Relaxed structures from a DFT study of interstitial Zn at the 30° Shockley partial in Si (Fd-3m)

They can include metastable forms and reference structures, such as a clean host or a free molecule. Learned potentials proposed many of the starting structures, and made any amorphous part.

The defect in the perfect supercell (Si576Zn, charge +2), relaxed in r2SCAN:
577
Lattice="20.0042 -18.8602 0 20.0042 18.8602 0 0 0 15.3993" pbc="T T T"
Si 20.004 -16.499 0
Si 22.226 -15.718 0.002
Si 22.227 -13.358 0.001
Si 15.561 -13.347 0.001
Si 17.784 -12.568 0.001
Si 24.448 -12.577 0.002
Si 11.113 -10.209 -0.001
Si 17.784 -10.21 0
Si 24.444 -10.216 0.004
Si 13.336 -9.428 0
Si 20.006 -9.43 0.001
Si 26.664 -9.435 0.005
Si 13.337 -7.069 -0.001
Si 20.008 -7.071 -0.001
Si 26.678 -7.071 -0.001
Si 8.889 -6.287 0.001
Si 15.56 -6.288 0
Si 22.23 -6.287 0
Si 28.901 -6.284 0.01
Si 8.89 -3.929 -0.001
Si 15.561 -3.93 -0.001
Si 22.231 -3.928 -0.001
Si 4.441 -3.146 0.001
Si 11.113 -3.147 0.001
Si 17.784 -3.148 0
Si 24.453 -3.143 0.001
Si 31.1 -3.057 0.032
Si 4.442 -0.788 -0.001
Si 11.114 -0.789 0
Si 17.785 -0.79 -0.001
Si 24.452 -0.783 0
Si 37.786 -0.778 -0.001
Si 31.102 -0.717 0.026
Si 0 0.001 0.002
Si 6.665 -0.007 0.001
Si 13.337 -0.008 0.001
Si 20.006 -0.003 0.001
Si 26.672 0.004 0.001
Si 33.342 0.022 0.005
Si 6.664 2.35 0
Si 13.338 2.35 0
Si 20.006 2.356 0
Si 26.672 2.364 0
Si 33.342 2.378 0.003
Si 8.888 3.129 0.002
Si 15.562 3.128 0.002
Si 22.227 3.142 0.001
Si 28.891 3.156 0.002
Si 35.566 3.156 0.002
Si 8.884 5.487 0.001
Si 15.565 5.486 0.005
Si 22.227 5.501 0
Si 28.892 5.514 0
Si 11.11 6.258 0.007
Si 17.783 6.279 0.002
Si 24.448 6.288 0.001
Si 31.116 6.292 0.001
Si 11.107 8.615 0.011
Si 17.784 8.638 0.004
Si 24.449 8.647 -0.001
Si 13.364 9.367 0.048
Si 20.004 9.427 0.002
Si 26.669 9.433 0.001
Si 13.362 11.749 0.044
Si 20.002 11.787 0.001
Si 26.67 11.791 -0.001
Si 22.224 12.572 0.001
Si 22.223 14.931 -0.001
Si 17.776 15.719 0
Si 18.892 -15.715 1.926
Si 18.893 -13.356 1.925
Si 25.56 -13.363 1.925
Si 14.448 -12.567 1.927
Si 21.115 -12.574 1.926
Si 14.448 -10.209 1.925
Si 21.113 -10.215 1.926
Si 27.78 -10.222 1.924
Si 10.001 -9.428 1.925
Si 16.671 -9.428 1.926
Si 23.334 -9.432 1.928
Si 10.001 -7.069 1.924
Si 16.673 -7.07 1.924
Si 23.34 -7.072 1.924
Si 30.005 -7.084 1.929
Si 12.224 -6.288 1.925
Si 18.896 -6.289 1.925
Si 25.563 -6.288 1.925
Si 32.219 -6.284 1.926
Si 5.554 -3.928 1.924
Si 12.225 -3.929 1.924
Si 18.897 -3.931 1.923
Si 25.565 -3.927 1.924
Si 32.227 -3.916 1.916
Si 7.777 -3.147 1.926
Si 14.448 -3.148 1.925
Si 21.119 -3.145 1.925
Si 27.787 -3.14 1.924
Si 34.45 -3.139 1.925
Si 1.111 -0.784 1.925
Si 7.778 -0.789 1.925
Si 14.45 -0.79 1.924
Si 21.119 -0.786 1.924
Si 27.784 -0.777 1.926
Si 34.451 -0.777 1.925
Si 3.333 -0.002 1.926
Si 10.001 -0.008 1.926
Si 16.673 -0.009 1.926
Si 23.34 -0.001 1.926
Si 29.993 0.041 1.946
Si 36.673 0.004 1.926
Si 10.002 2.35 1.926
Si 16.674 2.349 1.926
Si 3.333 2.357 1.925
Si 23.34 2.359 1.924
Si 29.999 2.392 1.936
Si 36.674 2.364 1.925
Si 5.555 3.138 1.926
Si 12.226 3.128 1.928
Si 18.894 3.138 1.926
Si 25.56 3.146 1.926
Si 32.227 3.156 1.929
Si 12.229 5.486 1.931
Si 18.895 5.497 1.926
Si 25.56 5.505 1.924
Si 32.229 5.514 1.926
Si 14.459 6.244 1.943
Si 7.778 6.279 1.926
Si 21.116 6.284 1.926
Si 27.78 6.294 1.926
Si 21.116 8.644 1.925
Si 27.782 8.652 1.924
Si 9.999 9.414 1.931
Si 16.678 9.424 1.932
Si 23.337 9.43 1.926
Si 16.667 11.788 1.923
Si 23.336 11.789 1.925
Si 18.89 12.572 1.926
Si 25.557 12.574 1.925
Si 18.889 14.933 1.923
Si 21.112 15.716 1.925
Si 14.478 8.591 1.971
Si 20.004 -16.501 3.85
Si 15.559 -13.354 3.85
Si 22.227 -13.359 3.85
Si 11.113 -10.208 3.85
Si 17.781 -10.213 3.85
Si 24.449 -10.217 3.85
Si 13.337 -7.069 3.849
Si 20.007 -7.072 3.849
Si 26.674 -7.074 3.849
Si 8.889 -6.287 3.85
Si 15.56 -6.289 3.85
Si 8.89 -3.928 3.849
Si 15.562 -3.93 3.849
Si 22.23 -3.929 3.849
Si 28.898 -3.927 3.848
Si 35.561 -3.926 3.849
Si 17.785 -3.151 3.849
Si 31.118 -3.14 3.849
Si 4.445 -0.785 3.85
Si 11.114 -0.79 3.85
Si 17.786 -0.793 3.848
Si 24.45 -0.784 3.85
Si 31.116 -0.776 3.85
Si 37.785 -0.782 3.849
Si 20.006 -0.004 3.85
Si 6.668 2.356 3.85
Si 20.007 2.355 3.849
Si 33.339 2.365 3.85
Si 22.227 3.142 3.85
Si 8.892 5.497 3.85
Si 22.228 5.501 3.849
Si 24.448 6.288 3.85
Si 24.45 8.647 3.849
Si 26.67 9.435 3.849
Si 13.336 11.788 3.846
Si 26.67 11.793 3.849
Si 15.556 12.574 3.849
Si 22.224 14.932 3.849
Si 22.226 -15.718 3.851
Si 17.781 -12.572 3.851
Si 24.449 -12.576 3.851
Si 13.335 -9.428 3.85
Si 20.003 -9.431 3.851
Si 26.672 -9.434 3.851
Si 22.229 -6.288 3.85
Si 28.895 -6.289 3.852
Si 4.442 -3.144 3.85
Si 11.113 -3.148 3.85
Si 24.452 -3.144 3.85
Si -0.002 0 3.851
Si 6.667 -0.003 3.851
Si 13.337 -0.01 3.851
Si 26.671 0.003 3.852
Si 33.339 0.005 3.851
Si 13.339 2.348 3.851
Si 26.671 2.363 3.851
Si 8.891 3.137 3.851
Si 15.565 3.121 3.858
Si 35.562 3.147 3.851
Si 28.887 3.163 3.859
Si 15.569 5.475 3.862
Si 28.891 5.518 3.853
Si 11.115 6.277 3.852
Si 17.784 6.281 3.852
Si 31.115 6.294 3.852
Si 11.117 8.637 3.852
Si 17.79 8.643 3.853
Si 13.338 9.423 3.855
Si 20.009 9.428 3.854
Si 20.003 11.788 3.85
Si 22.224 12.573 3.851
Si 17.779 15.718 3.85
Si 18.892 -15.716 5.775
Si 18.893 -13.357 5.774
Si 25.561 -13.361 5.774
Si 14.446 -12.57 5.775
Si 21.115 -12.575 5.775
Si 14.447 -10.211 5.774
Si 21.116 -10.215 5.774
Si 27.785 -10.218 5.774
Si 10 -9.425 5.775
Si 16.669 -9.43 5.775
Si 23.338 -9.432 5.775
Si 10.001 -7.068 5.774
Si 16.672 -7.071 5.774
Si 23.34 -7.073 5.774
Si 30.009 -7.075 5.775
Si 12.224 -6.287 5.775
Si 18.895 -6.289 5.775
Si 25.562 -6.288 5.775
Si 32.23 -6.289 5.776
Si 5.555 -3.927 5.774
Si 12.226 -3.93 5.774
Si 18.897 -3.931 5.774
Si 25.564 -3.928 5.774
Si 32.228 -3.926 5.775
Si 7.777 -3.145 5.775
Si 14.449 -3.15 5.775
Si 21.118 -3.146 5.775
Si 27.786 -3.144 5.775
Si 34.45 -3.141 5.776
Si 1.11 -0.784 5.774
Si 7.779 -0.787 5.774
Si 14.451 -0.792 5.774
Si 21.117 -0.787 5.774
Si 27.785 -0.783 5.774
Si 34.45 -0.781 5.774
Si 3.332 -0.001 5.775
Si 10.002 -0.005 5.775
Si 16.676 -0.018 5.775
Si 23.338 -0.001 5.775
Si 30.005 0.006 5.775
Si 36.673 0.002 5.775
Si 16.68 2.337 5.774
Si 3.334 2.358 5.774
Si 10.003 2.354 5.774
Si 23.338 2.359 5.774
Si 30.004 2.368 5.774
Si 36.674 2.362 5.774
Si 5.556 3.14 5.775
Si 12.226 3.134 5.775
Si 18.896 3.137 5.775
Si 25.558 3.147 5.775
Si 32.227 3.149 5.775
Si 12.228 5.493 5.774
Si 18.897 5.498 5.774
Si 25.559 5.506 5.774
Si 32.228 5.508 5.774
Si 7.78 6.282 5.775
Si 14.449 6.278 5.776
Si 21.118 6.285 5.775
Si 27.777 6.302 5.775
Si 14.448 8.642 5.774
Si 21.122 8.644 5.774
Si 27.781 8.657 5.774
Si 10.004 9.425 5.775
Si 16.671 9.427 5.776
Si 23.341 9.431 5.775
Si 16.668 11.788 5.775
Si 23.337 11.79 5.774
Si 18.89 12.573 5.776
Si 25.558 12.575 5.775
Si 18.89 14.933 5.774
Si 21.113 15.716 5.775
Si 20.004 -16.5 7.699
Si 22.226 -15.718 7.7
Si 15.559 -13.354 7.698
Si 22.227 -13.359 7.699
Si 17.781 -12.572 7.699
Si 24.449 -12.576 7.7
Si 11.113 -10.208 7.698
Si 17.781 -10.213 7.698
Si 24.449 -10.217 7.698
Si 13.335 -9.427 7.7
Si 20.003 -9.431 7.699
Si 26.672 -9.434 7.7
Si 13.337 -7.069 7.699
Si 20.007 -7.072 7.699
Si 26.674 -7.074 7.7
Si 8.889 -6.287 7.7
Si 15.56 -6.288 7.7
Si 22.229 -6.288 7.7
Si 28.895 -6.288 7.699
Si 8.89 -3.928 7.699
Si 15.561 -3.93 7.699
Si 22.231 -3.929 7.699
Si 28.898 -3.927 7.701
Si 35.561 -3.926 7.7
Si 17.785 -3.151 7.701
Si 4.442 -3.144 7.7
Si 11.113 -3.148 7.7
Si 24.453 -3.144 7.7
Si 31.118 -3.14 7.703
Si 4.445 -0.785 7.699
Si 11.114 -0.789 7.698
Si 17.787 -0.793 7.7
Si 24.45 -0.784 7.698
Si 31.116 -0.776 7.699
Si 37.785 -0.782 7.699
Si -0.002 0 7.7
Si 6.667 -0.003 7.7
Si 13.337 -0.01 7.699
Si 20.006 -0.004 7.7
Si 26.671 0.003 7.699
Si 33.339 0.005 7.7
Si 13.34 2.348 7.697
Si 6.668 2.356 7.699
Si 20.007 2.355 7.699
Si 26.671 2.364 7.698
Si 33.339 2.366 7.698
Si 8.891 3.137 7.7
Si 15.565 3.121 7.693
Si 22.228 3.142 7.701
Si 35.562 3.147 7.7
Si 28.887 3.164 7.691
Si 8.892 5.497 7.699
Si 15.569 5.477 7.687
Si 22.228 5.501 7.7
Si 28.891 5.519 7.694
Si 11.115 6.277 7.699
Si 17.784 6.281 7.699
Si 24.448 6.288 7.7
Si 31.115 6.294 7.698
Si 11.117 8.637 7.697
Si 17.79 8.643 7.696
Si 24.45 8.647 7.7
Si 13.338 9.423 7.696
Si 20.009 9.428 7.697
Si 26.67 9.435 7.701
Si 13.336 11.788 7.704
Si 20.003 11.788 7.699
Si 26.67 11.793 7.699
Si 15.556 12.574 7.702
Si 22.224 12.573 7.7
Si 22.224 14.932 7.699
Si 17.779 15.718 7.701
Si 18.892 -15.715 9.624
Si 18.893 -13.356 9.623
Si 25.56 -13.363 9.623
Si 14.448 -12.566 9.623
Si 21.115 -12.574 9.624
Si 14.448 -10.208 9.623
Si 21.113 -10.215 9.622
Si 27.78 -10.222 9.624
Si 10.001 -9.427 9.625
Si 16.671 -9.428 9.624
Si 23.334 -9.432 9.622
Si 10.002 -7.069 9.624
Si 16.673 -7.07 9.624
Si 23.34 -7.072 9.624
Si 30.005 -7.083 9.62
Si 12.224 -6.287 9.625
Si 18.896 -6.289 9.625
Si 25.563 -6.288 9.626
Si 32.219 -6.284 9.626
Si 5.554 -3.928 9.624
Si 12.226 -3.929 9.624
Si 18.897 -3.931 9.625
Si 25.566 -3.927 9.624
Si 32.227 -3.916 9.634
Si 7.777 -3.147 9.625
Si 14.448 -3.148 9.625
Si 21.119 -3.145 9.625
Si 27.788 -3.14 9.627
Si 34.45 -3.139 9.626
Si 1.111 -0.784 9.623
Si 7.778 -0.788 9.623
Si 14.45 -0.789 9.624
Si 21.119 -0.786 9.624
Si 27.784 -0.777 9.622
Si 34.451 -0.777 9.624
Si 3.333 -0.002 9.624
Si 10.001 -0.008 9.624
Si 16.673 -0.009 9.624
Si 23.34 -0.001 9.625
Si 29.993 0.043 9.604
Si 36.673 0.004 9.625
Si 16.674 2.349 9.622
Si 3.333 2.357 9.623
Si 10.002 2.35 9.623
Si 23.34 2.359 9.624
Si 29.999 2.393 9.612
Si 36.674 2.364 9.623
Si 5.556 3.138 9.624
Si 12.226 3.128 9.622
Si 18.895 3.138 9.624
Si 25.56 3.146 9.624
Si 32.227 3.157 9.621
Si 12.229 5.486 9.618
Si 18.895 5.497 9.623
Si 25.561 5.505 9.624
Si 32.229 5.514 9.622
Si 14.458 6.245 9.609
Si 7.778 6.279 9.624
Si 21.116 6.285 9.625
Si 27.781 6.294 9.624
Si 14.478 8.593 9.579
Si 21.117 8.644 9.623
Si 27.782 8.652 9.624
Si 9.999 9.414 9.62
Si 16.678 9.424 9.62
Si 23.337 9.43 9.625
Si 16.667 11.789 9.626
Si 23.336 11.789 9.624
Si 18.89 12.572 9.625
Si 25.557 12.574 9.625
Si 18.889 14.933 9.625
Si 21.112 15.716 9.625
Si 20.005 -16.498 11.548
Si 22.227 -15.718 11.549
Si 22.227 -13.358 11.547
Si 15.561 -13.347 11.547
Si 17.784 -12.568 11.549
Si 24.448 -12.578 11.549
Si 11.113 -10.209 11.549
Si 17.784 -10.21 11.548
Si 24.444 -10.216 11.544
Si 13.336 -9.428 11.55
Si 20.006 -9.429 11.55
Si 26.663 -9.436 11.546
Si 13.337 -7.069 11.549
Si 20.008 -7.071 11.549
Si 26.677 -7.071 11.55
Si 8.889 -6.287 11.55
Si 15.56 -6.288 11.55
Si 28.901 -6.284 11.541
Si 8.89 -3.929 11.549
Si 15.561 -3.929 11.549
Si 22.231 -3.928 11.549
Si 11.113 -3.147 11.55
Si 17.784 -3.148 11.55
Si 31.1 -3.055 11.52
Si 4.442 -0.788 11.549
Si 11.114 -0.789 11.549
Si 17.785 -0.789 11.549
Si 24.452 -0.783 11.549
Si 37.786 -0.778 11.549
Si 31.102 -0.715 11.521
Si 0 0.001 11.549
Si 6.665 -0.008 11.549
Si 13.337 -0.008 11.55
Si 20.006 -0.003 11.55
Si 26.673 0.004 11.549
Si 33.342 0.023 11.546
Si 6.664 2.35 11.548
Si 13.338 2.351 11.548
Si 20.006 2.356 11.549
Si 26.672 2.364 11.549
Si 33.342 2.379 11.545
Si 8.887 3.129 11.549
Si 15.562 3.129 11.549
Si 22.227 3.142 11.55
Si 28.891 3.156 11.548
Si 35.566 3.156 11.548
Si 8.884 5.486 11.548
Si 15.565 5.486 11.544
Si 22.227 5.502 11.549
Si 28.892 5.514 11.548
Si 11.11 6.258 11.543
Si 17.783 6.279 11.549
Si 24.448 6.288 11.55
Si 31.116 6.293 11.549
Si 11.107 8.614 11.538
Si 17.785 8.638 11.545
Si 24.449 8.647 11.549
Si 13.363 9.368 11.505
Si 20.004 9.427 11.549
Si 13.36 11.752 11.508
Si 20.002 11.787 11.548
Si 26.67 11.791 11.549
Si 22.223 14.931 11.549
Si 22.231 -6.287 11.55
Si 28.906 -3.917 11.552
Si 35.554 -3.917 11.556
Si 4.441 -3.146 11.55
Si 24.453 -3.143 11.55
Si 26.67 9.433 11.55
Si 15.563 12.576 11.559
Si 22.224 12.572 11.55
Si 17.776 15.719 11.551
Si 18.905 -15.7 13.475
Si 25.544 -13.383 13.474
Si 18.9 -13.344 13.473
Si 14.448 -12.568 13.475
Si 21.121 -12.568 13.475
Si 27.726 -10.268 13.474
Si 14.448 -10.21 13.473
Si 21.12 -10.21 13.474
Si 10.001 -9.428 13.475
Si 16.671 -9.429 13.475
Si 23.341 -9.429 13.475
Si 10.001 -7.069 13.474
Si 16.673 -7.07 13.474
Si 23.344 -7.07 13.474
Si 29.958 -7.111 13.474
Si 12.224 -6.288 13.475
Si 18.895 -6.288 13.475
Si 25.566 -6.286 13.475
Zn 32.227 -5.861 13.482
Si 5.554 -3.928 13.474
Si 12.225 -3.929 13.474
Si 18.897 -3.93 13.474
Si 25.566 -3.926 13.474
Si 32.229 -3.615 13.474
Si 7.777 -3.147 13.475
Si 14.448 -3.148 13.475
Si 21.119 -3.145 13.475
Si 27.787 -3.139 13.475
Si 34.486 -3.056 13.475
Si 1.106 -0.788 13.474
Si 7.778 -0.788 13.474
Si 14.45 -0.789 13.474
Si 21.119 -0.786 13.474
Si 27.785 -0.777 13.474
Si 34.483 -0.716 13.474
Si 3.328 -0.009 13.475
Si 10.001 -0.007 13.475
Si 16.673 -0.008 13.475
Si 23.34 0 13.475
Si 30.002 0.022 13.475
Si 36.699 0.042 13.475
Si 3.325 2.348 13.474
Si 16.674 2.35 13.474
Si 10.001 2.351 13.474
Si 23.339 2.359 13.474
Si 30.002 2.379 13.474
Si 36.689 2.392 13.474
Si 5.546 3.124 13.475
Si 12.225 3.131 13.475
Si 18.894 3.138 13.475
Si 25.56 3.146 13.475
Si 32.228 3.153 13.475
Si 12.226 5.489 13.474
Si 18.894 5.498 13.474
Si 25.56 5.505 13.474
Si 32.229 5.511 13.473
Si 7.758 6.245 13.475
Si 14.455 6.257 13.475
Si 21.115 6.284 13.475
Si 27.78 6.294 13.475
Si 14.462 8.614 13.474
Si 21.115 8.644 13.474
Si 27.782 8.652 13.474
Si 9.946 9.367 13.475
Si 16.676 9.414 13.475
Si 23.336 9.429 13.475
Si 12.225 10.747 13.475
Si 16.673 11.776 13.474
Si 23.336 11.789 13.474
Si 18.891 12.571 13.475
Si 25.558 12.573 13.475
Si 18.887 14.931 13.474
Si 21.11 15.713 13.475
Si 28.906 -3.917 15.396
Si 35.554 -3.917 15.392
Si 15.563 12.576 15.392
